Relaxed structures from a DFT study of these cases:
- the Al-O pair (Al on Si's site and O off-centre on a vacant Ni site) in NiSi (Pnma); MnP type structure, 96-site supercell
- Al on Si's site in NiSi (Pnma); MnP type structure, 96-site supercell
- O off-centre on a vacant Ni site in NiSi (Pnma); MnP type structure, 96-site supercell

They can include metastable forms, forms that only their symmetry keeps from distorting, and reference structures, such as a clean host or a free molecule. Many lattices were held, and may come from another functional. Learned potentials proposed many of the starting structures, and made any amorphous part.

A supercell with Al in place of Ni (1 Al, 47 Ni and 48 Si atoms), relaxed in r2SCAN:
96
Lattice="0 0 -11.1399 0 -10.0301 -5.5699 -10.2255 0 -5.5699" pbc="T T T"
Ni -10.182 -9.196 -21.23
Si -9.315 -9.194 -19.028
Si -9.328 -5.857 -19.041
Ni -7.711 -7.516 -18.438
Ni -5.156 -7.508 -17.76
Si -6.758 -9.183 -17.168
Si -6.748 -5.849 -17.166
Si -8.583 -4.19 -16.251
Si -8.583 -0.825 -16.251
Si -8.585 -7.523 -16.248
Si -3.481 -7.527 -16.248
Ni -10.18 -9.193 -15.659
Ni -5.075 -9.183 -15.656
Ni -10.182 -5.849 -15.66
Ni -5.068 -5.828 -15.65
Ni -10.181 -2.508 -15.666
Ni -7.631 -9.185 -14.977
Ni -2.514 -9.187 -14.978
Ni -7.639 -5.863 -14.971
Ni -2.503 -5.893 -14.963
Ni -7.586 -2.508 -15.021
Si -6.026 -7.514 -14.388
Si -0.904 -7.53 -14.388
Si -6.053 -4.259 -14.289
Si -6.053 -0.756 -14.289
Si -9.328 -9.188 -13.471
Si -4.204 -9.193 -13.47
Si -9.315 -5.851 -13.458
Si -9.303 -2.508 -13.483
Si -4.193 -5.861 -13.445
Si -4.175 -2.508 -13.349
Ni -7.711 -7.529 -12.868
Ni -2.594 -7.522 -12.872
Ni -2.597 -4.192 -12.876
Ni -2.597 -0.823 -12.876
Ni -7.733 -4.174 -12.844
Ni -7.733 -0.841 -12.844
Ni -5.156 -7.538 -12.19
Ni -0.038 -7.518 -12.193
Ni -0.049 -4.18 -12.197
Ni -5.162 -4.195 -12.148
Ni -5.162 -0.821 -12.148
Si -6.748 -9.196 -11.596
Si -1.612 -9.173 -11.622
Si -6.758 -5.862 -11.598
Si -1.64 -5.852 -11.602
Si -6.767 -2.508 -11.576
Si -1.647 -2.508 -11.614
Si -8.585 -7.522 -10.678
Si -3.481 -7.518 -10.678
Si -8.593 -4.177 -10.652
Si -3.464 -4.185 -10.666
Si -8.593 -0.838 -10.652
Si -3.464 -0.83 -10.666
Ni -5.068 -9.217 -10.08
Ni -10.18 -5.852 -10.089
Ni -5.075 -5.862 -10.086
Ni -10.203 -2.508 -10.086
Ni -5.071 -2.508 -10.081
Ni -7.639 -9.182 -9.401
Ni -2.503 -9.152 -9.393
Ni -7.631 -5.861 -9.407
Ni -2.514 -5.858 -9.408
Ni -7.633 -2.508 -9.39
Ni -2.506 -2.508 -9.415
Si -6.026 -7.531 -8.819
Si -0.904 -7.515 -8.818
Si -6.024 -4.189 -8.824
Si -0.904 -4.18 -8.831
Si -6.024 -0.826 -8.824
Si -0.904 -0.835 -8.831
Si -4.193 -9.184 -7.875
Si -4.204 -5.852 -7.9
Si -9.323 -2.508 -7.892
Si -4.183 -2.508 -7.908
Ni -2.594 -7.523 -7.302
Ni -7.727 -4.227 -7.33
Ni -2.585 -4.191 -7.328
Ni -7.727 -0.788 -7.33
Ni -2.585 -0.824 -7.329
Ni -0.038 -7.527 -6.623
Ni -5.14 -4.157 -6.62
Ni -0.032 -4.172 -6.626
Ni -5.14 -0.858 -6.62
Ni -0.032 -0.843 -6.626
Si -6.888 -2.508 -6.164
Si -1.612 -5.873 -6.052
Si -1.64 -2.508 -6.057
Si -1.64 -9.193 -6.032
Si -3.365 -4.301 -5.167
Si -3.365 -0.714 -5.167
Al -5.032 -2.508 -4.605
Ni -2.591 -2.508 -3.887
Si -0.93 -4.177 -3.258
Si -0.93 -0.838 -3.258
Ni -0.049 -0.836 -1.057

A supercell with Al in place of Si (1 Al, 48 Ni and 47 Si atoms), relaxed in r2SCAN:
96
Lattice="0 0 -11.1399 0 -10.0301 -5.5699 -10.2255 0 -5.5699" pbc="T T T"
Ni -10.179 -9.198 -21.221
Si -9.308 -9.197 -19.028
Si -9.318 -5.85 -19.029
Ni -7.717 -7.514 -18.44
Ni -5.152 -7.54 -17.76
Si -6.785 -9.171 -17.154
Si -6.751 -5.852 -17.175
Si -8.587 -7.516 -16.237
Si -3.465 -7.525 -16.245
Si -8.583 -4.172 -16.247
Si -8.583 -0.843 -16.247
Ni -10.184 -9.195 -15.658
Ni -5.072 -5.866 -15.666
Ni -10.179 -5.847 -15.651
Ni -10.201 -2.508 -15.668
Ni -5.078 -9.173 -15.641
Ni -7.635 -9.197 -14.971
Ni -2.515 -9.196 -14.971
Ni -2.51 -5.85 -14.984
Ni -7.628 -5.84 -14.976
Ni -7.624 -2.508 -14.978
Si -6.036 -7.516 -14.379
Si -0.912 -7.525 -14.388
Si -6.018 -4.187 -14.383
Si -6.018 -0.828 -14.383
Si -9.318 -9.195 -13.46
Si -4.201 -9.185 -13.455
Si -9.308 -5.848 -13.458
Si -4.192 -5.848 -13.477
Si -9.31 -2.508 -13.469
Al -4.2 -2.508 -13.364
Ni -7.717 -7.531 -12.87
Ni -2.593 -7.523 -12.872
Ni -7.714 -4.183 -12.872
Ni -2.565 -4.238 -12.867
Ni -7.714 -0.832 -12.872
Ni -2.565 -0.777 -12.867
Ni -5.152 -7.505 -12.19
Ni -0.038 -7.527 -12.19
Ni -5.193 -4.286 -12.156
Ni -0.033 -4.177 -12.194
Ni -5.193 -0.729 -12.156
Si -6.751 -9.193 -11.605
Si -1.642 -9.199 -11.605
Si -6.785 -5.875 -11.584
Si -1.628 -5.867 -11.588
Si -6.721 -2.508 -11.635
Si -1.663 -2.508 -11.644
Si -8.587 -7.529 -10.667
Si -3.465 -7.52 -10.675
Si -8.581 -4.174 -10.68
Si -3.477 -4.192 -10.696
Si -8.581 -0.841 -10.68
Si -3.477 -0.823 -10.696
Ni -5.072 -9.179 -10.096
Ni -10.184 -5.85 -10.088
Ni -5.078 -5.872 -10.071
Ni -10.174 -2.508 -10.09
Ni -5.068 -2.508 -10.105
Ni -7.628 -9.206 -9.407
Ni -2.51 -9.195 -9.414
Ni -7.635 -5.848 -9.401
Ni -2.515 -5.849 -9.401
Ni -7.621 -2.508 -9.416
Ni -2.527 -2.508 -9.427
Si -6.036 -7.529 -8.809
Si -0.912 -7.52 -8.818
Si -6.024 -4.181 -8.826
Si -0.921 -4.173 -8.821
Si -6.024 -0.834 -8.826
Si -0.921 -0.842 -8.821
Si -4.192 -9.197 -7.907
Si -4.201 -5.861 -7.885
Si -9.299 -2.508 -7.892
Si -4.197 -2.508 -7.896
Ni -2.593 -7.523 -7.302
Ni -7.707 -4.182 -7.305
Ni -2.6 -4.178 -7.301
Ni -7.707 -0.833 -7.305
Ni -2.6 -0.837 -7.301
Ni -0.038 -7.518 -6.62
Ni -5.151 -4.181 -6.627
Ni -0.041 -4.176 -6.625
Ni -5.151 -0.834 -6.627
Ni -0.041 -0.839 -6.625
Si -1.628 -9.178 -6.018
Si -1.642 -5.846 -6.035
Si -6.754 -2.508 -6.04
Si -1.64 -2.508 -6.036
Si -3.484 -4.165 -5.088
Si -3.484 -0.85 -5.088
Ni -5.085 -2.508 -4.529
Ni -2.484 -2.508 -3.854
Si -0.909 -4.177 -3.253
Si -0.909 -0.838 -3.253
Ni -0.033 -0.838 -1.054

A supercell with interstitial Al (1 Al, 48 Ni and 48 Si atoms), relaxed in r2SCAN:
97
Lattice="0 0 -11.1399 0 -10.0301 -5.5699 -10.2255 0 -5.5699" pbc="T T T"
Ni -10.186 -9.194 -21.224
Si -9.292 -5.814 -19.062
Si -9.308 -9.194 -19.019
Ni -7.721 -7.497 -18.447
Ni -5.166 -7.501 -17.771
Ni -10.222 -7.424 -17.774
Si -6.817 -9.194 -17.235
Si -6.764 -5.833 -17.174
Si -3.47 -7.507 -16.275
Si -8.567 -7.503 -16.243
Si -8.585 -4.181 -16.242
Si -8.582 -0.833 -16.242
Ni -5.126 -9.194 -15.805
Ni -5.076 -5.838 -15.668
Ni -10.175 -2.503 -15.676
Ni -10.155 -9.194 -15.612
Ni -10.169 -5.842 -15.637
Ni -7.65 -9.194 -14.997
Ni -2.495 -9.194 -15.032
Ni -2.509 -5.856 -14.987
Ni -7.639 -5.845 -14.968
Ni -7.628 -2.519 -14.984
Si -6.066 -7.503 -14.439
Si -0.902 -7.513 -14.407
Si -6.038 -0.885 -14.376
Si -6.046 -4.223 -14.345
Si -4.341 -9.194 -13.8
Si -4.192 -5.844 -13.478
Si -9.292 -2.545 -13.492
Si -9.303 -9.194 -13.434
Si -9.319 -5.857 -13.447
Si -4.202 -2.544 -13.43
Ni -7.705 -7.531 -12.871
Ni -2.569 -7.481 -12.883
Ni -7.723 -4.196 -12.864
Ni -2.587 -4.208 -12.859
Ni -7.721 -0.861 -12.877
Ni -2.599 -0.854 -12.892
Ni -5.136 -7.507 -12.214
Ni -5.166 -4.196 -12.176
Ni -0.036 -4.189 -12.184
Ni -10.222 -0.935 -12.204
Ni -5.166 -0.858 -12.201
Si -1.27 -9.194 -11.773
Si -6.775 -9.194 -11.584
Al -3.59 -9.194 -11.648
Si -6.772 -5.859 -11.606
Si -1.637 -5.843 -11.561
Si -6.764 -2.526 -11.604
Si -1.633 -2.514 -11.618
Si -8.582 -7.526 -10.673
Si -8.585 -4.178 -10.672
Si -3.463 -4.152 -10.69
Si -8.567 -0.856 -10.673
Si -3.47 -0.852 -10.705
Si -3.552 -7.252 -10.437
Ni -10.175 -5.856 -10.106
Ni -5.133 -5.747 -10.059
Ni -10.169 -2.517 -10.067
Ni -5.076 -2.52 -10.098
Ni -5.137 -9.194 -9.993
Ni -7.633 -9.194 -9.397
Ni -2.551 -9.194 -9.437
Ni -7.628 -5.839 -9.414
Ni -7.639 -2.513 -9.398
Ni -2.509 -2.503 -9.417
Ni -2.468 -5.727 -9.328
Si -6.066 -0.855 -8.869
Si -6.038 -7.474 -8.806
Si -0.919 -7.524 -8.821
Si -6.046 -4.136 -8.775
Si -0.878 -4.139 -8.8
Si -0.902 -0.845 -8.837
Si -4.202 -5.815 -7.86
Si -9.319 -2.502 -7.877
Si -4.192 -2.514 -7.908
Si -4.19 -9.194 -7.847
Ni -2.599 -7.505 -7.322
Ni -7.723 -4.162 -7.294
Ni -2.587 -4.151 -7.289
Ni -2.569 -0.877 -7.313
Ni -7.705 -0.827 -7.301
Ni -0.044 -7.523 -6.619
Ni -5.166 -4.162 -6.606
Ni -0.036 -4.17 -6.614
Ni -5.136 -0.851 -6.644
Si -1.638 -9.194 -6.069
Si -1.633 -5.845 -6.048
Si -6.772 -2.499 -6.036
Si -1.637 -2.516 -5.991
Si -3.463 -4.207 -5.12
Si -3.552 -1.107 -4.867
Ni -5.133 -2.611 -4.489
Ni -2.468 -2.632 -3.758
Si -0.919 -0.834 -3.252
Si -0.878 -4.219 -3.23
Ni -0.044 -0.836 -1.049

A supercell with interstitial Al (1 Al, 48 Ni and 48 Si atoms), relaxed in r2SCAN:
97
Lattice="0 0 -11.1399 0 -10.0301 -5.5699 -10.2255 0 -5.5699" pbc="T T T"
Ni -10.181 -9.178 -21.239
Si -9.297 -9.144 -19.051
Si -9.32 -5.841 -18.994
Ni -7.729 -7.491 -18.411
Ni -5.17 -7.487 -17.721
Si -6.757 -9.165 -17.156
Si -6.765 -5.817 -17.163
Si -8.59 -7.505 -16.223
Si -3.461 -7.524 -16.235
Si -8.58 -4.162 -16.228
Si -8.597 -0.816 -16.235
Ni -10.172 -5.809 -15.654
Ni -10.168 -9.159 -15.631
Ni -5.071 -9.171 -15.644
Ni -5.128 -5.92 -15.618
Ni -10.195 -2.493 -15.65
Ni -7.634 -9.173 -14.95
Ni -2.516 -9.189 -14.98
Ni -7.628 -5.844 -14.966
Ni -7.642 -2.487 -14.958
Ni -2.469 -5.925 -14.891
Si -0.893 -7.542 -14.363
Si -6.046 -4.212 -14.355
Si -6.045 -0.769 -14.403
Si -6.039 -7.546 -14.338
Si -9.286 -5.85 -13.462
Si -9.324 -9.184 -13.441
Si -4.18 -9.188 -13.432
Si -4.206 -5.864 -13.422
Si -9.312 -2.477 -13.443
Si -4.185 -2.518 -13.426
Ni -7.72 -7.52 -12.851
Ni -2.589 -7.522 -12.854
Ni -7.725 -4.172 -12.857
Ni -2.592 -4.201 -12.87
Ni -7.711 -0.794 -12.87
Ni -2.62 -0.803 -12.94
Ni -5.169 -7.515 -12.173
Ni -0.045 -7.534 -12.169
Ni -5.169 -4.184 -12.181
Ni -0.043 -4.162 -12.17
Ni -5.16 -0.797 -12.209
Si -6.759 -9.194 -11.605
Si -6.766 -5.845 -11.588
Si -1.628 -5.847 -11.594
Si -6.799 -2.481 -11.644
Si -1.647 -2.489 -11.645
Si -1.682 -9.184 -11.536
Si -8.574 -7.502 -10.659
Si -3.47 -7.486 -10.691
Si -8.565 -4.176 -10.655
Si -3.466 -4.19 -10.692
Si -8.567 -0.794 -10.665
Si -3.471 -0.804 -10.715
Ni -5.112 -2.487 -10.202
Ni -5.165 -9.005 -10.053
Ni -10.16 -5.853 -10.056
Ni -5.078 -5.847 -10.077
Ni -10.142 -2.496 -10.03
Ni -2.497 -2.488 -9.469
Ni -7.639 -9.164 -9.405
Ni -7.639 -5.832 -9.378
Ni -2.515 -5.841 -9.39
Ni -7.647 -2.483 -9.41
Ni -2.418 -8.942 -9.307
Si -6.058 -4.168 -8.851
Si -0.842 -7.431 -8.765
Si -0.917 -4.162 -8.813
Si -6.055 -0.804 -8.837
Si -0.902 -0.812 -8.831
Si -6.058 -7.446 -8.742
Si -4.302 -2.477 -8.18
Si -4.194 -9.107 -7.866
Si -4.198 -5.827 -7.878
Si -9.305 -2.486 -7.85
Ni -2.582 -7.459 -7.257
Ni -7.707 -4.157 -7.291
Ni -2.598 -4.144 -7.278
Ni -7.713 -0.821 -7.292
Ni -2.573 -0.818 -7.318
Ni -0.028 -7.496 -6.595
Ni -0.003 -4.227 -6.615
Ni -5.122 -4.107 -6.63
Ni -5.121 -0.853 -6.61
Ni -0.009 -0.717 -6.62
Si -1.295 -2.472 -6.155
Si -1.642 -9.173 -6.048
Si -1.622 -5.83 -5.989
Si -6.82 -2.485 -6.004
Si -3.56 -2.414 -6.01
Si -3.534 -4.452 -4.961
Ni -5.147 -2.535 -4.457
Al -3.6 -0.635 -4.459
Ni -2.512 -2.651 -3.858
Si -0.929 -0.819 -3.272
Si -0.875 -4.19 -3.214
Ni -0.062 -0.817 -1.049

A supercell with O in place of Ni (47 Ni, 1 O and 48 Si atoms), relaxed in r2SCAN:
96
Lattice="0 0 -11.1399 0 -10.0301 -5.5699 -10.2255 0 -5.5699" pbc="T T T"
Ni -10.186 -9.184 -21.23
Si -9.309 -9.206 -19.032
Si -9.3 -5.851 -19.035
Ni -7.703 -7.535 -18.449
Ni -5.164 -7.532 -17.77
Si -6.76 -9.2 -17.174
Si -6.753 -5.837 -17.189
Si -8.579 -7.522 -16.255
Si -8.607 -4.188 -16.274
Si -8.607 -0.827 -16.274
Si -3.505 -7.49 -16.239
Ni -10.178 -9.188 -15.67
Ni -5.076 -9.173 -15.653
Ni -10.186 -5.861 -15.66
Ni -5.087 -5.719 -15.648
Ni -7.619 -9.18 -14.981
Ni -2.521 -9.154 -14.967
Ni -7.645 -5.853 -14.99
Ni -2.512 -5.851 -14.974
Ni -7.786 -2.508 -15.021
O -5.15 -2.508 -14.514
Si -6.023 -7.477 -14.417
Si -0.909 -7.513 -14.381
Si -6.075 -4.044 -14.449
Si -6.075 -0.971 -14.449
Si -9.3 -9.194 -13.465
Si -4.214 -9.168 -13.471
Si -9.309 -5.839 -13.462
Si -4.229 -5.825 -13.482
Si -9.36 -2.508 -13.444
Si -4.003 -2.508 -13.214
Ni -7.703 -7.51 -12.879
Ni -2.606 -7.507 -12.872
Ni -7.69 -4.156 -12.884
Ni -2.59 -4.229 -12.875
Ni -7.69 -0.859 -12.884
Ni -2.59 -0.786 -12.875
Ni -5.164 -7.513 -12.2
Ni -0.038 -7.529 -12.196
Ni -0.056 -4.184 -12.2
Ni -5.142 -4.217 -12.142
Ni -5.142 -0.798 -12.142
Si -6.753 -9.208 -11.619
Si -1.657 -9.189 -11.6
Si -1.641 -5.875 -11.584
Si -6.76 -5.845 -11.604
Si -6.731 -2.508 -11.599
Si -1.642 -2.508 -11.612
Si -3.505 -7.555 -10.669
Si -8.579 -7.524 -10.685
Si -8.575 -4.184 -10.679
Si -8.575 -0.831 -10.679
Si -3.463 -4.208 -10.644
Si -3.463 -0.807 -10.644
Ni -5.087 -9.326 -10.078
Ni -10.178 -5.857 -10.1
Ni -5.076 -5.872 -10.083
Ni -10.153 -2.508 -10.088
Ni -5.06 -2.508 -10.07
Ni -0.003 -2.508 -10.083
Ni -7.645 -9.192 -9.42
Ni -2.512 -9.194 -9.404
Ni -7.619 -5.865 -9.411
Ni -2.521 -5.892 -9.397
Ni -7.623 -2.508 -9.412
Ni -2.521 -2.508 -9.408
Si -6.023 -7.568 -8.848
Si -0.909 -7.532 -8.811
Si -6.023 -4.186 -8.827
Si -0.932 -4.199 -8.822
Si -6.023 -0.829 -8.827
Si -0.932 -0.816 -8.822
Si -4.229 -9.22 -7.912
Si -4.214 -5.878 -7.901
Si -9.297 -2.508 -7.881
Si -4.2 -2.508 -7.862
Ni -2.606 -7.539 -7.302
Ni -7.701 -4.161 -7.306
Ni -2.61 -4.192 -7.312
Ni -7.701 -0.854 -7.306
Ni -2.61 -0.823 -7.312
Ni -0.038 -7.517 -6.626
Ni -5.154 -4.193 -6.64
Ni -0.045 -4.185 -6.618
Ni -5.154 -0.822 -6.64
Ni -0.045 -0.83 -6.618
Si -1.641 -9.17 -6.014
Si -1.657 -5.856 -6.03
Si -6.68 -2.508 -5.958
Si -1.641 -2.508 -6.039
Si -3.447 -4.152 -5.123
Si -3.447 -0.863 -5.123
Ni -2.406 -2.508 -3.852
Si -0.884 -4.191 -3.253
Si -0.884 -0.824 -3.253
Ni -0.056 -0.831 -1.06

A supercell with O in place of Ni (47 Ni, 1 O and 48 Si atoms), relaxed in r2SCAN:
96
Lattice="0 0 -11.1399 0 -10.0301 -5.5699 -10.2255 0 -5.5699" pbc="T T T"
Ni -10.182 -9.192 -21.228
Si -9.313 -9.203 -19.03
Si -9.269 -5.829 -19.017
Ni -7.709 -7.528 -18.451
Ni -5.167 -7.5 -17.767
Si -6.761 -9.2 -17.196
Si -6.771 -5.826 -17.182
Si -3.492 -7.496 -16.257
Si -8.565 -7.499 -16.245
Si -8.64 -4.148 -16.238
Si -8.64 -0.868 -16.238
Ni -10.166 -9.169 -15.656
Ni -5.081 -9.18 -15.698
Ni -10.182 -5.853 -15.658
Ni -5.082 -5.773 -15.643
O -6.015 -2.508 -15.358
Ni -7.618 -9.187 -14.987
Ni -2.514 -9.168 -15.002
Ni -2.5 -5.87 -14.969
Ni -7.632 -5.788 -14.985
Ni -7.922 -2.508 -14.854
Si -6.04 -7.494 -14.416
Si -0.894 -7.525 -14.38
Si -6.037 -4.137 -14.392
Si -6.037 -0.878 -14.392
Si -4.193 -9.134 -13.531
Si -4.192 -5.872 -13.456
Si -9.313 -5.842 -13.461
Si -9.269 -9.216 -13.447
Si -9.453 -2.508 -13.362
Si -4.005 -2.508 -13.335
Ni -7.709 -7.517 -12.881
Ni -2.586 -7.52 -12.881
Ni -7.724 -4.165 -12.86
Ni -2.566 -4.238 -12.876
Ni -7.724 -0.85 -12.86
Ni -2.566 -0.777 -12.876
Ni -5.167 -7.545 -12.197
Ni -0.027 -7.518 -12.193
Ni -0.043 -4.181 -12.204
Ni -5.152 -4.144 -12.25
Ni -5.152 -0.871 -12.25
Si -6.771 -9.219 -11.612
Si -1.654 -9.183 -11.584
Si -1.627 -5.873 -11.598
Si -6.761 -5.845 -11.626
Si -6.78 -2.508 -11.58
Si -1.67 -2.508 -11.627
Si -8.565 -7.546 -10.675
Si -3.492 -7.549 -10.687
Si -8.591 -4.188 -10.667
Si -3.479 -4.186 -10.689
Si -8.591 -0.827 -10.667
Si -3.479 -0.829 -10.689
Ni -5.082 -9.273 -10.073
Ni -10.166 -5.876 -10.086
Ni -5.081 -5.865 -10.128
Ni -10.197 -2.508 -10.093
Ni -5.067 -2.508 -10.091
Ni -0.041 -2.508 -10.078
Ni -7.632 -9.258 -9.415
Ni -2.5 -9.175 -9.399
Ni -7.618 -5.858 -9.417
Ni -2.514 -5.877 -9.433
Ni -7.618 -2.508 -9.391
Ni -2.546 -2.508 -9.406
Si -6.04 -7.551 -8.846
Si -0.894 -7.52 -8.81
Si -6.025 -4.197 -8.836
Si -0.95 -4.202 -8.815
Si -6.025 -0.818 -8.836
Si -0.95 -0.813 -8.815
Si -4.193 -5.911 -7.961
Si -4.192 -9.173 -7.886
Si -9.326 -2.508 -7.897
Si -4.208 -2.508 -7.833
Ni -2.586 -7.525 -7.311
Ni -2.615 -4.196 -7.298
Ni -2.615 -0.819 -7.298
Ni -7.66 -4.064 -7.227
Ni -7.66 -0.951 -7.227
Ni -5.118 -4.305 -6.684
Ni -5.118 -0.71 -6.684
Ni -0.027 -7.527 -6.623
Ni -0.077 -4.216 -6.595
Ni -0.077 -0.799 -6.595
Si -1.627 -9.172 -6.028
Si -1.654 -5.863 -6.014
Si -6.33 -2.508 -6.035
Si -1.671 -2.508 -6.038
Si -3.482 -4.179 -5.094
Si -3.482 -0.836 -5.094
Ni -2.518 -2.508 -3.856
Si -0.892 -4.198 -3.262
Si -0.892 -0.817 -3.262
Ni -0.043 -0.834 -1.064

A supercell with O in place of Si (48 Ni, 1 O and 47 Si atoms), relaxed in r2SCAN:
96
Lattice="0 0 -11.1399 0 -10.0301 -5.5699 -10.2255 0 -5.5699" pbc="T T T"
Ni -10.19 -9.195 -21.231
Si -9.308 -9.196 -19.034
Si -9.311 -5.846 -19.033
Ni -7.714 -7.53 -18.44
Ni -5.152 -7.542 -17.763
Si -6.745 -9.196 -17.172
Si -6.754 -5.856 -17.174
Si -8.574 -4.172 -16.251
Si -8.574 -0.843 -16.251
Si -8.581 -7.507 -16.244
Si -3.464 -7.518 -16.249
Ni -10.178 -9.177 -15.665
Ni -10.19 -5.85 -15.661
Ni -5.073 -5.848 -15.664
Ni -5.072 -9.153 -15.637
Ni -10.167 -2.508 -15.643
Ni -7.626 -9.183 -14.98
Ni -2.518 -9.2 -14.979
Ni -7.616 -5.822 -14.976
Ni -2.517 -5.836 -14.989
Ni -7.604 -2.508 -14.977
Si -6.026 -7.495 -14.375
Si -0.922 -7.522 -14.39
Si -5.977 -4.142 -14.363
Si -5.977 -0.873 -14.363
Si -9.311 -9.2 -13.463
Si -4.202 -9.177 -13.461
Si -9.308 -5.849 -13.464
Si -4.192 -5.81 -13.455
Si -9.3 -2.508 -13.458
O -3.484 -2.508 -13.382
Ni -7.714 -7.515 -12.87
Ni -2.599 -7.526 -12.877
Ni -7.707 -4.174 -12.874
Ni -7.707 -0.841 -12.874
Ni -2.598 -4.164 -12.82
Ni -2.598 -0.851 -12.82
Ni -5.152 -7.503 -12.193
Ni -0.043 -7.513 -12.198
Ni -5.2 -4.216 -12.156
Ni -0.036 -4.154 -12.196
Ni -5.2 -0.799 -12.156
Si -6.754 -9.189 -11.604
Si -1.642 -9.197 -11.609
Si -6.745 -5.849 -11.602
Si -1.648 -5.84 -11.617
Si -6.731 -2.508 -11.616
Si -1.634 -2.508 -11.55
Si -8.581 -7.538 -10.674
Si -3.464 -7.527 -10.679
Si -8.578 -4.178 -10.676
Si -3.499 -4.181 -10.659
Si -8.578 -0.837 -10.676
Si -3.499 -0.834 -10.659
Ni -5.073 -9.197 -10.094
Ni -10.178 -5.868 -10.095
Ni -5.072 -5.892 -10.067
Ni -10.184 -2.508 -10.078
Ni -5.07 -2.508 -10.093
Ni -7.616 -9.223 -9.406
Ni -2.517 -9.21 -9.419
Ni -7.626 -5.862 -9.41
Ni -2.518 -5.845 -9.409
Ni -7.619 -2.508 -9.413
Ni -2.52 -2.508 -9.389
Si -6.026 -7.55 -8.805
Si -0.922 -7.523 -8.821
Si -6.026 -4.194 -8.834
Si -0.91 -4.18 -8.814
Si -6.026 -0.821 -8.834
Si -0.91 -0.835 -8.814
Si -4.192 -9.235 -7.885
Si -4.202 -5.868 -7.892
Si -9.304 -2.508 -7.908
Si -4.216 -2.508 -7.888
Ni -2.599 -7.519 -7.307
Ni -7.709 -4.186 -7.313
Ni -2.6 -4.179 -7.308
Ni -7.709 -0.829 -7.313
Ni -2.6 -0.836 -7.308
Ni -0.043 -7.532 -6.628
Ni -5.161 -4.202 -6.647
Ni -0.039 -4.18 -6.618
Ni -5.161 -0.813 -6.647
Ni -0.039 -0.835 -6.618
Si -6.748 -2.508 -6.056
Si -1.648 -9.205 -6.047
Si -1.642 -5.848 -6.039
Si -1.645 -2.508 -6.03
Si -3.493 -4.176 -5.124
Si -3.493 -0.839 -5.124
Ni -5.102 -2.508 -4.57
Ni -2.577 -2.508 -3.885
Si -0.902 -4.198 -3.252
Si -0.902 -0.817 -3.252
Ni -0.036 -0.861 -1.056

A supercell with O in place of Si (48 Ni, 1 O and 47 Si atoms), relaxed in r2SCAN:
96
Lattice="0 0 -11.1399 0 -10.0301 -5.5699 -10.2255 0 -5.5699" pbc="T T T"
Ni -10.183 -9.195 -21.221
Si -9.312 -9.203 -19.021
Si -9.32 -5.841 -19.04
Ni -7.715 -7.519 -18.435
Ni -5.152 -7.548 -17.759
Si -6.753 -9.192 -17.164
Si -6.737 -5.849 -17.17
Si -8.582 -4.176 -16.263
Si -8.579 -7.509 -16.235
Si -3.475 -7.52 -16.236
Si -8.583 -0.849 -16.242
Ni -10.179 -9.205 -15.653
Ni -10.179 -5.846 -15.662
Ni -10.208 -2.507 -15.683
Ni -5.071 -9.17 -15.633
Ni -5.074 -5.815 -15.63
Ni -7.628 -9.186 -14.974
Ni -2.514 -9.211 -14.982
Ni -7.609 -5.822 -14.981
Ni -2.535 -5.831 -14.981
Ni -7.616 -2.535 -14.985
Si -6.031 -7.504 -14.383
Si -0.921 -7.514 -14.398
Si -6.038 -0.815 -14.367
Si -5.895 -4.082 -14.32
O -4.614 -3.024 -13.886
Si -9.317 -9.2 -13.461
Si -4.187 -9.189 -13.469
Si -9.299 -5.839 -13.469
Si -9.318 -2.518 -13.485
Si -4.212 -5.876 -13.421
Ni -7.712 -7.508 -12.873
Ni -2.587 -7.516 -12.869
Ni -2.603 -4.258 -12.853
Ni -7.686 -4.161 -12.881
Ni -7.715 -0.855 -12.862
Ni -2.575 -0.758 -12.86
Ni -5.157 -7.554 -12.182
Ni -0.033 -7.521 -12.193
Ni -0.034 -4.171 -12.194
Ni -5.229 -0.798 -12.157
Ni -5.196 -4.231 -12.088
Si -1.695 -2.506 -11.672
Si -6.776 -9.195 -11.602
Si -1.63 -9.191 -11.604
Si -6.741 -5.856 -11.601
Si -1.633 -5.853 -11.595
Si -6.745 -2.51 -11.58
Si -8.593 -7.517 -10.677
Si -3.47 -7.537 -10.671
Si -8.576 -4.18 -10.683
Si -3.466 -4.172 -10.677
Si -8.581 -0.844 -10.661
Si -3.488 -0.847 -10.728
Ni -5.081 -9.203 -10.096
Ni -5.071 -5.896 -10.058
Ni -10.193 -5.839 -10.094
Ni -10.171 -2.514 -10.094
Ni -5.064 -2.505 -10.082
Ni -7.641 -9.193 -9.405
Ni -2.512 -9.201 -9.409
Ni -7.626 -5.858 -9.411
Ni -2.522 -5.859 -9.408
Ni -7.615 -2.518 -9.399
Ni -2.514 -2.495 -9.41
Si -6.027 -7.55 -8.802
Si -0.908 -7.523 -8.822
Si -6.013 -4.194 -8.831
Si -0.921 -4.177 -8.833
Si -6.025 -0.828 -8.827
Si -0.912 -0.842 -8.819
Si -4.212 -9.259 -7.889
Si -4.196 -5.874 -7.879
Si -9.309 -2.513 -7.899
Si -4.193 -2.497 -7.894
Ni -2.597 -7.554 -7.304
Ni -7.697 -4.189 -7.315
Ni -2.597 -4.191 -7.323
Ni -7.706 -0.835 -7.309
Ni -2.592 -0.833 -7.3
Ni -0.039 -7.516 -6.629
Ni -5.155 -4.177 -6.638
Ni -0.035 -4.178 -6.628
Ni -0.035 -0.852 -6.618
Ni -5.152 -0.808 -6.638
Si -6.758 -2.505 -6.054
Si -1.628 -9.192 -6.019
Si -1.648 -5.864 -6.046
Si -1.648 -2.519 -6.021
Si -3.462 -4.183 -5.16
Si -3.451 -0.817 -5.122
Ni -5.087 -2.379 -4.596
Ni -2.566 -2.52 -3.867
Si -0.941 -4.161 -3.245
Si -0.934 -0.868 -3.248
Ni -0.03 -0.842 -1.051
